Relaxed crystal structures

TlGa3As4 (I-42m), relaxed in r2SCAN+rVV10:
{"group": "I-42m", "cell": {"a": 5.787, "c": 11.546}, "sites": [["Tl", "2a", 0, 0, 0], ["Ga", "2b", 0, 0, 0.5], ["Ga", "4d", 0, 0.5, 0.25], ["As", "8i", 0.2665, 0.2665, 0.1315]]}
